Relaxed structures from a DFT study of Mn on Ti's site at the top of the slip by 1/2[1-10] on (110) in TiN (Fm-3m)

They can include metastable forms and reference structures, such as a clean host or a free molecule. Learned potentials proposed many of the starting structures, and made any amorphous part.

A guest at one site (MnN60Ti59, net moment 4.2 μB), relaxed in r2SCAN with the slip held:
120
Lattice="5.9855 -4.2324 0 5.9855 4.2324 0 0 -2.1162 22.8036" pbc="T T T"
Ti 4.465 -2.116 0.818
Ti 7.482 -2.116 0.79
N 1.496 0 0.796
N 4.489 0 0.799
N 7.482 0 0.797
N 10.475 0 0.799
Ti 4.513 2.116 0.818
Ti 7.482 2.116 0.79
Ti 5.983 -4.228 2.301
N 2.985 -2.116 2.303
N 5.985 -2.116 2.294
N 8.979 -2.116 2.294
Ti 2.996 0.005 2.301
Ti 5.983 -0.005 2.301
Ti 8.98 -0.005 2.301
N 5.993 2.116 2.303
Ti 4.49 -2.116 3.784
Ti 7.482 -2.116 3.782
N 1.496 0.002 3.79
N 4.489 0 3.79
N 7.482 -0.002 3.79
N 10.475 0 3.79
Ti 4.488 2.116 3.784
Ti 7.482 2.116 3.776
Ti 5.984 -4.233 5.28
N 2.992 -2.116 5.289
N 5.986 -2.116 5.288
N 8.978 -2.116 5.288
Ti 2.994 0 5.28
Ti 5.985 0 5.28
Ti 8.979 0 5.28
N 5.986 2.116 5.289
Ti 4.49 -2.116 6.793
Ti 7.482 -2.116 6.791
N 1.496 0 6.777
N 4.489 0 6.778
N 7.482 0 6.778
N 10.475 0 6.778
Ti 4.489 2.116 6.793
Ti 7.482 2.116 6.793
Ti 5.986 -4.233 8.288
N 2.993 -2.116 8.3
N 5.986 -2.116 8.3
N 8.978 -2.116 8.3
Ti 2.993 -0.001 8.288
Ti 5.985 0.001 8.288
Ti 8.978 0.001 8.288
N 5.986 2.116 8.3
Ti 4.489 -2.116 9.697
Ti 7.482 -2.116 9.697
N 1.496 0 9.714
N 4.489 0 9.713
N 7.482 -0.001 9.714
N 10.475 0 9.713
Ti 4.49 2.117 9.697
Ti 7.482 2.117 9.698
Ti 4.489 -4.233 11.707
Ti 7.482 -4.233 11.709
N 1.496 -2.117 11.692
N 4.489 -2.116 11.691
N 7.482 -2.115 11.692
N 10.475 -2.116 11.691
Ti 4.489 0 11.707
Ti 7.482 0 11.707
N 5.986 -4.232 13.104
Ti 2.993 -2.116 13.115
Ti 5.985 -2.116 13.114
Ti 8.979 -2.116 13.114
N 2.992 0 13.104
N 5.986 0 13.103
N 8.978 0 13.103
Ti 5.985 2.116 13.115
Ti 4.49 -4.233 14.611
Ti 7.482 -4.232 14.612
N 1.496 -2.114 14.627
N 4.489 -2.116 14.627
N 7.482 -2.118 14.627
N 10.475 -2.116 14.627
Ti 4.488 0 14.611
Ti 7.482 0 14.62
N 5.985 -4.233 16.119
Ti 2.994 -2.111 16.128
Ti 5.984 -2.121 16.128
Ti 8.98 -2.121 16.128
N 2.993 0 16.119
N 5.993 0 16.11
N 8.971 0 16.11
Ti 5.984 2.121 16.128
Ti 4.461 -4.232 17.605
Ti 7.482 -4.232 17.63
N 1.496 -2.117 17.618
N 4.489 -2.116 17.615
N 7.482 -2.115 17.618
N 10.475 -2.116 17.615
Ti 4.517 0 17.605
Ti 7.482 0 17.633
N 5.955 -4.232 19.08
Ti 2.993 -2.111 19.106
Ti 5.985 -2.121 19.107
Ti 8.979 -2.121 19.107
N 3.024 0 19.08
N 5.985 0 19.114
N 8.979 0 19.114
Ti 5.985 2.121 19.106
Ti 4.488 -4.232 20.612
Mn 7.482 -4.232 20.608
N 1.496 -2.142 20.611
N 4.489 -2.116 20.61
N 7.482 -2.091 20.611
N 10.475 -2.116 20.61
Ti 4.49 0 20.612
Ti 7.482 0 20.605
N 5.953 -4.232 22.136
Ti 2.993 -2.114 22.102
Ti 5.986 -2.119 22.102
Ti 8.978 -2.119 22.102
N 3.025 0 22.136
N 5.987 0 22.103
N 8.976 0 22.103
Ti 5.985 2.118 22.102

A guest at one site (MnN60Ti59, net moment 3.6 μB), relaxed in r2SCAN with the slip held:
120
Lattice="5.9855 -4.2324 0 5.9855 4.2324 0 0 -2.1162 22.8036" pbc="T T T"
Ti 4.49 -2.116 0.798
Ti 7.482 -2.116 0.795
N 1.496 0 0.797
N 4.489 0 0.796
N 7.482 0 0.796
N 10.475 0 0.796
Ti 4.489 2.116 0.798
Ti 7.482 2.116 0.796
Ti 5.986 -4.232 2.301
N 2.993 -2.116 2.294
N 5.986 -2.116 2.294
N 8.978 -2.116 2.294
Ti 2.993 0 2.301
Ti 5.985 0 2.303
Ti 8.979 0 2.303
N 5.985 2.116 2.294
Ti 4.488 -2.116 3.782
Ti 7.482 -2.117 3.778
N 1.496 0 3.79
N 4.49 0 3.788
N 7.482 0 3.788
N 10.474 0 3.788
Ti 4.49 2.116 3.782
Ti 7.482 2.117 3.779
Ti 5.983 -4.232 5.276
N 2.992 -2.117 5.287
N 5.986 -2.116 5.287
N 8.978 -2.116 5.287
Ti 2.995 0 5.276
Ti 5.986 0 5.278
Ti 8.977 0 5.278
N 5.986 2.116 5.287
Ti 4.489 -2.116 6.795
Ti 7.482 -2.116 6.793
N 1.496 0 6.771
N 4.491 0 6.777
N 7.482 0 6.779
N 10.473 0 6.777
Ti 4.489 2.116 6.795
Ti 7.482 2.116 6.793
Ti 5.986 -4.233 8.294
N 2.992 -2.116 8.303
N 5.987 -2.117 8.303
N 8.977 -2.117 8.303
Ti 2.992 0 8.294
Ti 5.986 0 8.29
Ti 8.977 0 8.29
N 5.987 2.117 8.303
Ti 4.489 -2.116 9.702
Ti 7.482 -2.124 9.703
N 1.496 0 9.675
N 4.481 0 9.72
N 7.482 0 9.72
N 10.482 0 9.72
Ti 4.489 2.117 9.702
Ti 7.482 2.124 9.703
Ti 4.508 -4.233 11.728
Mn 7.482 -4.233 11.655
N 1.496 -2.144 11.7
N 4.489 -2.116 11.694
N 7.482 -2.088 11.7
N 10.475 -2.116 11.694
Ti 4.47 0 11.728
Ti 7.482 -0.001 11.695
N 5.963 -4.232 13.12
Ti 2.987 -2.12 13.112
Ti 5.992 -2.112 13.113
Ti 8.972 -2.112 13.113
N 3.016 0 13.12
N 5.984 0 13.1
N 8.98 0 13.1
Ti 5.991 2.112 13.112
Ti 4.467 -4.232 14.644
Ti 7.482 -4.233 14.592
N 1.496 -2.115 14.626
N 4.489 -2.116 14.626
N 7.482 -2.117 14.626
N 10.475 -2.116 14.626
Ti 4.511 0 14.644
Ti 7.482 0 14.6
N 5.988 -4.232 16.115
Ti 2.997 -2.109 16.122
Ti 5.982 -2.123 16.121
Ti 8.982 -2.123 16.121
N 2.99 0 16.115
N 5.994 0 16.126
N 8.97 0 16.126
Ti 5.981 2.123 16.122
Ti 4.492 -4.232 17.626
Ti 7.482 -4.233 17.621
N 1.496 -2.115 17.616
N 4.489 -2.116 17.617
N 7.482 -2.118 17.617
N 10.475 -2.116 17.617
Ti 4.486 0 17.626
Ti 7.482 0 17.616
N 5.987 -4.232 19.112
Ti 2.994 -2.117 19.108
Ti 5.984 -2.116 19.107
Ti 8.98 -2.116 19.107
N 2.992 0 19.112
N 5.987 0 19.112
N 8.976 0 19.112
Ti 5.985 2.116 19.108
Ti 4.489 -4.232 20.609
Ti 7.482 -4.231 20.608
N 1.496 -2.116 20.609
N 4.49 -2.116 20.61
N 7.482 -2.116 20.609
N 10.474 -2.116 20.61
Ti 4.489 0 20.609
Ti 7.482 -0.001 20.611
N 5.985 -4.232 22.104
Ti 2.992 -2.117 22.103
Ti 5.986 -2.115 22.104
Ti 8.978 -2.115 22.104
N 2.993 0 22.104
N 5.985 0 22.105
N 8.979 0 22.105
Ti 5.986 2.115 22.103

A guest at one site (MnN60Ti59, net moment 4.3 μB), relaxed in r2SCAN with the slip held:
120
Lattice="5.9855 -4.2324 0 5.9855 4.2324 0 0 -2.1162 22.8036" pbc="T T T"
Ti 4.489 -2.118 0.797
Ti 7.482 -2.118 0.797
N 1.497 0 0.797
N 4.49 0 0.797
N 7.481 0 0.797
N 10.474 0 0.797
Ti 4.489 2.118 0.796
Ti 7.482 2.118 0.796
Ti 5.985 -4.233 2.302
N 2.992 -2.116 2.294
N 5.985 -2.116 2.293
N 8.979 -2.116 2.294
Ti 2.993 0 2.301
Ti 5.985 0 2.3
Ti 8.978 0 2.301
N 5.985 2.116 2.294
Ti 4.489 -2.116 3.78
Ti 7.482 -2.116 3.78
N 1.496 0 3.788
N 4.49 0 3.788
N 7.481 0 3.788
N 10.475 0 3.788
Ti 4.487 2.116 3.78
Ti 7.484 2.116 3.78
Ti 5.985 -4.234 5.279
N 2.991 -2.116 5.286
N 5.985 -2.116 5.285
N 8.98 -2.116 5.286
Ti 2.992 0 5.274
Ti 5.985 0.001 5.278
Ti 8.979 0 5.274
N 5.985 2.116 5.284
Ti 4.488 -2.116 6.789
Ti 7.483 -2.116 6.789
N 1.497 -0.001 6.775
N 4.489 0.001 6.775
N 7.482 0.001 6.775
N 10.474 -0.001 6.775
Ti 4.492 2.116 6.79
Ti 7.479 2.116 6.79
Ti 5.985 -4.233 8.29
N 2.994 -2.116 8.302
N 5.985 -2.116 8.281
N 8.977 -2.116 8.302
Ti 2.992 0 8.284
Ti 5.985 0.001 8.291
Ti 8.979 0 8.284
N 5.985 2.116 8.304
Ti 4.499 -2.116 9.695
Ti 7.472 -2.116 9.695
N 1.498 -0.001 9.712
N 4.488 0.001 9.712
N 7.482 0.001 9.712
N 10.473 -0.001 9.712
Ti 4.487 2.116 9.701
Ti 7.484 2.116 9.701
Ti 4.487 -4.237 11.709
Ti 7.484 -4.237 11.709
N 1.478 -2.116 11.702
N 4.432 -2.116 11.66
N 7.539 -2.116 11.66
N 10.493 -2.116 11.702
Ti 4.487 0.004 11.709
Ti 7.484 0.004 11.709
Mn 5.985 -2.116 13.04
N 5.985 -4.242 13.103
Ti 3.012 -2.117 13.114
Ti 8.959 -2.117 13.114
N 2.993 0 13.107
N 5.985 0.01 13.103
N 8.978 0 13.107
Ti 5.985 2.116 13.125
Ti 4.491 -4.23 14.616
Ti 7.48 -4.23 14.616
N 1.497 -2.116 14.627
N 10.474 -2.116 14.627
Ti 4.49 -0.003 14.616
Ti 7.481 -0.003 14.616
N 4.467 -2.116 14.658
N 7.504 -2.116 14.658
N 5.985 -4.233 16.122
Ti 2.961 -2.116 16.144
Ti 5.985 -2.116 16.115
Ti 9.01 -2.116 16.144
N 2.993 0 16.125
N 5.985 0 16.122
N 8.978 0 16.125
Ti 5.985 2.117 16.131
Ti 4.488 -4.223 17.626
Ti 7.483 -4.223 17.626
N 1.492 -2.116 17.627
N 4.49 -2.116 17.615
N 7.481 -2.116 17.615
N 10.479 -2.116 17.627
Ti 4.488 -0.01 17.626
Ti 7.483 -0.01 17.626
N 5.985 -4.23 19.114
Ti 2.995 -2.116 19.109
Ti 5.985 -2.116 19.114
Ti 8.976 -2.116 19.109
N 2.993 0 19.114
N 5.985 -0.002 19.114
N 8.978 0 19.114
Ti 5.985 2.116 19.093
Ti 4.489 -4.234 20.613
Ti 7.482 -4.234 20.613
N 1.495 -2.116 20.613
N 4.488 -2.116 20.612
N 7.483 -2.116 20.612
N 10.476 -2.116 20.613
Ti 4.488 0.001 20.613
Ti 7.483 0.001 20.613
N 5.985 -4.232 22.106
Ti 2.996 -2.116 22.108
Ti 5.985 -2.116 22.104
Ti 8.975 -2.116 22.108
N 2.993 0 22.106
N 5.985 0 22.106
N 8.978 0 22.106
Ti 5.985 2.116 22.108

A guest at one site (MnN60Ti59, net moment 4.1 μB), relaxed in r2SCAN with the slip held:
120
Lattice="5.9855 -4.2324 0 5.9855 4.2324 0 0 -2.1162 22.8036" pbc="T T T"
Ti 4.491 -2.116 0.799
Ti 7.482 -2.116 0.798
N 1.496 0 0.798
N 4.489 0 0.797
N 7.482 0 0.798
N 10.474 0 0.797
Ti 4.487 2.116 0.799
Ti 7.482 2.116 0.8
Ti 5.986 -4.233 2.301
N 2.993 -2.116 2.294
N 5.986 -2.116 2.295
N 8.977 -2.116 2.295
Ti 2.992 -0.001 2.301
Ti 5.985 0 2.302
Ti 8.978 0 2.302
N 5.985 2.116 2.294
Ti 4.488 -2.116 3.779
Ti 7.482 -2.116 3.779
N 1.496 0 3.788
N 4.489 0 3.788
N 7.482 0 3.788
N 10.475 0 3.788
Ti 4.491 2.116 3.779
Ti 7.482 2.117 3.78
Ti 5.985 -4.233 5.277
N 2.993 -2.116 5.286
N 5.986 -2.116 5.286
N 8.978 -2.116 5.286
Ti 2.993 0 5.277
Ti 5.986 0 5.277
Ti 8.978 0 5.277
N 5.985 2.116 5.286
Ti 4.489 -2.116 6.788
Ti 7.482 -2.115 6.792
N 1.496 0 6.777
N 4.489 0 6.776
N 7.482 0 6.775
N 10.475 0 6.776
Ti 4.489 2.116 6.788
Ti 7.482 2.116 6.792
Ti 5.987 -4.232 8.288
N 2.991 -2.116 8.298
N 5.987 -2.116 8.298
N 8.976 -2.116 8.298
Ti 2.991 0 8.288
Ti 5.987 0 8.285
Ti 8.977 0 8.285
N 5.987 2.116 8.298
Ti 4.489 -2.116 9.691
Ti 7.482 -2.119 9.701
N 1.496 0 9.725
N 4.488 0 9.706
N 7.482 0 9.713
N 10.476 0 9.706
Ti 4.489 2.116 9.691
Ti 7.482 2.12 9.702
Ti 7.482 -4.232 11.731
N 1.496 -2.11 11.696
N 4.49 -2.116 11.685
N 7.482 -2.121 11.696
N 10.474 -2.116 11.685
Ti 4.531 -0.001 11.687
Ti 7.482 0 11.706
Ti 10.433 -0.001 11.687
N 5.953 -4.232 13.056
Ti 2.994 -2.125 13.12
Ti 5.984 -2.108 13.12
Ti 8.98 -2.108 13.12
N 3.025 0 13.056
N 5.994 0 13.118
N 8.97 0 13.118
Ti 5.984 2.108 13.12
Ti 4.484 -4.232 14.615
Mn 7.482 -4.232 14.629
N 1.496 -2.138 14.628
N 4.489 -2.116 14.628
N 7.482 -2.094 14.629
N 10.475 -2.116 14.628
Ti 4.494 0 14.615
Ti 7.482 0 14.607
Ti 2.992 -2.11 16.122
Ti 5.986 -2.122 16.122
Ti 8.978 -2.122 16.122
N 5.988 0 16.12
N 8.975 0 16.12
Ti 5.986 2.122 16.122
N 5.955 -4.233 16.151
N 3.024 0 16.151
Ti 4.468 -4.232 17.641
Ti 7.482 -4.232 17.617
N 1.496 -2.116 17.617
N 4.489 -2.116 17.619
N 7.482 -2.117 17.617
N 10.475 -2.116 17.619
Ti 4.51 0 17.641
Ti 7.482 0 17.626
N 5.985 -4.232 19.114
Ti 2.994 -2.112 19.106
Ti 5.985 -2.121 19.106
Ti 8.979 -2.121 19.106
N 2.993 0 19.114
N 5.991 0 19.121
N 8.972 0 19.121
Ti 5.984 2.121 19.106
Ti 4.488 -4.232 20.612
Ti 7.482 -4.233 20.613
N 1.496 -2.115 20.611
N 4.489 -2.116 20.612
N 7.482 -2.118 20.611
N 10.475 -2.116 20.612
Ti 4.49 0 20.612
Ti 7.482 0 20.604
N 5.985 -4.232 22.106
Ti 2.993 -2.116 22.108
Ti 5.986 -2.117 22.107
Ti 8.978 -2.117 22.107
N 2.993 0 22.106
N 5.986 0 22.107
N 8.977 0 22.107
Ti 5.985 2.116 22.108

A guest at one site (MnN60Ti59, net moment 4.2 μB), relaxed in r2SCAN with the slip held:
120
Lattice="5.9855 -4.2324 0 5.9855 4.2324 0 0 -2.1162 22.8036" pbc="T T T"
Ti 4.489 -2.113 0.795
Ti 7.482 -2.113 0.795
N 1.495 0 0.794
N 4.457 0 0.827
N 7.514 0 0.827
N 10.476 0 0.794
Ti 4.489 2.113 0.796
Ti 7.482 2.113 0.796
Ti 5.985 -4.232 2.297
N 2.993 -2.116 2.296
N 5.985 -2.116 2.294
N 8.978 -2.116 2.296
Ti 2.969 0 2.32
Ti 5.985 0 2.298
Ti 9.002 0 2.32
N 5.985 2.116 2.294
Ti 4.487 -2.113 3.78
Ti 7.484 -2.113 3.78
N 1.489 0 3.798
N 4.488 0 3.787
N 7.483 0 3.787
N 10.482 0 3.798
Ti 4.488 2.113 3.78
Ti 7.483 2.113 3.78
Ti 5.985 -4.232 5.272
N 2.993 -2.116 5.288
N 5.985 -2.114 5.288
N 8.978 -2.116 5.288
Ti 2.997 0 5.28
Ti 5.985 -0.001 5.279
Ti 8.974 0 5.28
N 5.985 2.114 5.288
Ti 4.489 -2.117 6.795
Ti 7.482 -2.117 6.795
N 1.496 0 6.779
N 4.489 0 6.778
N 7.482 0 6.778
N 10.475 0 6.779
Ti 4.489 2.117 6.794
Ti 7.482 2.117 6.794
Ti 5.985 -4.232 8.291
N 2.993 -2.116 8.3
N 5.985 -2.117 8.3
N 8.978 -2.116 8.3
Ti 2.994 0 8.29
Ti 5.985 0 8.287
Ti 8.977 0 8.29
N 5.985 2.116 8.3
Ti 4.489 -2.116 9.698
Ti 7.482 -2.116 9.698
N 1.497 0 9.714
N 4.49 0 9.714
N 7.481 0 9.714
N 10.474 0 9.714
Ti 4.489 2.117 9.697
Ti 7.482 2.117 9.697
Ti 4.489 -4.233 11.708
Ti 7.482 -4.233 11.708
N 1.497 -2.116 11.692
N 4.49 -2.116 11.692
N 7.481 -2.116 11.692
N 10.474 -2.116 11.692
Ti 4.489 0 11.708
Ti 7.482 0 11.708
N 5.985 -4.232 13.105
Ti 2.994 -2.116 13.116
Ti 5.985 -2.116 13.119
Ti 8.977 -2.116 13.116
N 2.993 0 13.105
N 5.985 0 13.106
N 8.978 0 13.105
Ti 5.985 2.116 13.115
Ti 4.489 -4.233 14.612
Ti 7.482 -4.233 14.612
N 1.496 -2.116 14.627
N 4.489 -2.116 14.628
N 7.482 -2.116 14.628
N 10.475 -2.116 14.627
Ti 4.489 0.001 14.611
Ti 7.482 0.001 14.611
N 5.985 -4.231 16.118
Ti 2.997 -2.116 16.126
Ti 5.985 -2.116 16.127
Ti 8.974 -2.116 16.126
N 2.993 0 16.118
N 5.985 -0.002 16.118
N 8.978 0 16.118
Ti 5.985 2.116 16.134
Ti 4.488 -4.229 17.626
Ti 7.483 -4.229 17.626
N 1.489 -2.116 17.608
N 4.488 -2.116 17.619
N 7.483 -2.116 17.619
N 10.482 -2.116 17.608
Ti 4.487 -0.004 17.626
Ti 7.484 -0.004 17.626
N 5.985 -4.232 19.112
Ti 2.969 -2.116 19.085
Ti 5.985 -2.116 19.108
Ti 9.002 -2.116 19.085
N 2.993 0 19.109
N 5.985 0 19.112
N 8.978 0 19.109
Ti 5.985 2.116 19.109
Ti 4.489 -4.229 20.61
Ti 7.482 -4.229 20.61
N 1.495 -2.116 20.612
N 4.457 -2.116 20.579
N 7.514 -2.116 20.579
N 10.476 -2.116 20.612
Ti 4.489 -0.003 20.611
Ti 7.482 -0.003 20.611
N 5.985 -4.258 22.105
Ti 2.996 -2.116 22.105
Mn 5.985 -2.116 22.105
Ti 8.974 -2.116 22.105
N 2.993 0 22.105
N 5.985 0.026 22.105
N 8.978 0 22.105
Ti 5.985 2.116 22.105
